Relaxed point defects in LuNi2 (Fd-3m)

Each is one defect in a periodic cell, named by the atoms that it adds and removes. Nearby atoms may have rearranged, and its site needn't be the most stable one. Unless it was free, the lattice is the bulk crystal's, which may come from another functional.

One Lu vacancy (Lu15Ni32), relaxed in r2SCAN:
47
Lattice="-7.0023 7.0023 0 0 -7.0023 -7.0023 -7.0023 0 7.0023" pbc="T T T"
Lu -0.534 -4.718 -4.718
Lu -4.718 -0.534 -4.718
Ni -3.488 -3.488 -3.488
Ni -1.764 -1.764 -3.488
Ni -7.058 -0.055 -3.43
Lu -5.962 -2.626 -2.626
Lu -9.628 1.04 -2.626
Ni -1.764 -3.488 -1.764
Ni -3.488 -1.764 -1.764
Ni -5.253 0.001 -1.753
Ni -7.001 1.749 -1.753
Lu -7.899 -0.896 -0.896
Lu -4.355 2.647 -0.896
Lu -4.718 -4.718 -0.534
Lu -0.534 -0.534 -0.534
Ni -7.058 -3.43 -0.055
Ni -10.433 -0.055 -0.055
Ni -5.253 -1.753 0.001
Ni -3.499 0.001 0.001
Ni -8.755 1.749 0.001
Ni -7.001 3.504 0.001
Lu -9.628 4.376 0.71
Lu -6.127 0.875 0.875
Lu -9.628 -2.626 1.04
Ni -7.001 -1.753 1.749
Ni -8.755 0.001 1.749
Ni -3.499 1.749 1.749
Ni -5.253 3.504 1.749
Ni -10.433 1.806 1.806
Ni -12.199 3.572 1.806
Ni -7.058 5.181 1.806
Ni -8.824 6.947 1.806
Lu -4.355 -0.896 2.647
Lu -7.899 2.647 2.647
Ni -7.001 0.001 3.504
Ni -5.253 1.749 3.504
Ni -10.494 3.511 3.511
Ni -8.763 5.242 3.511
Ni -12.199 1.806 3.572
Lu -9.628 0.71 4.376
Lu -13.294 4.376 4.376
Ni -7.058 1.806 5.181
Ni -8.763 3.511 5.242
Ni -10.494 5.242 5.242
Ni -12.199 6.947 5.181
Ni -8.824 1.806 6.947
Ni -12.199 5.181 6.947

One Ni vacancy (Lu16Ni31), relaxed in r2SCAN:
47
Lattice="-7.0023 7.0023 0 0 -7.0023 -7.0023 -7.0023 0 7.0023" pbc="T T T"
Lu -0.878 -4.379 -4.379
Lu -4.379 -0.878 -4.379
Ni -3.501 -3.501 -3.501
Ni -8.749 -1.747 -3.475
Ni -7.002 0 -3.501
Lu -6.124 -2.624 -2.624
Lu -9.626 0.878 -2.624
Ni -5.243 0.009 -1.753
Ni -6.993 1.759 -1.753
Ni -8.749 -3.475 -1.747
Ni -10.477 -1.747 -1.747
Ni -3.5 -1.749 -1.749
Ni -8.751 3.502 -1.749
Lu -4.379 -4.379 -0.878
Lu -7.86 -0.857 -0.857
Lu -0.883 -0.883 -0.883
Lu -4.368 2.634 -0.869
Ni -7.002 -3.501 0
Ni -5.243 -1.753 0.009
Ni -10.503 0 0
Ni -3.501 0 0
Ni -8.755 1.759 0.009
Ni -7.002 3.501 0
Lu -9.626 -2.624 0.878
Lu -13.147 0.857 0.857
Lu -6.119 0.883 0.883
Lu -9.636 4.368 0.869
Ni -10.529 1.747 1.747
Ni -3.502 1.749 1.749
Ni -12.257 3.475 1.747
Ni -5.253 3.5 1.749
Ni -6.993 -1.753 1.759
Ni -8.755 0.009 1.759
Ni -7.011 5.243 1.753
Ni -8.761 6.993 1.753
Lu -4.368 -0.869 2.634
Lu -7.872 2.634 2.634
Ni -8.751 -1.749 3.502
Ni -7.002 0 3.501
Ni -12.257 1.747 3.475
Ni -5.253 1.749 3.5
Lu -9.636 0.869 4.368
Lu -13.135 4.368 4.368
Ni -7.011 1.753 5.243
Ni -12.252 6.993 5.243
Ni -8.761 1.753 6.993
Ni -12.252 5.243 6.993
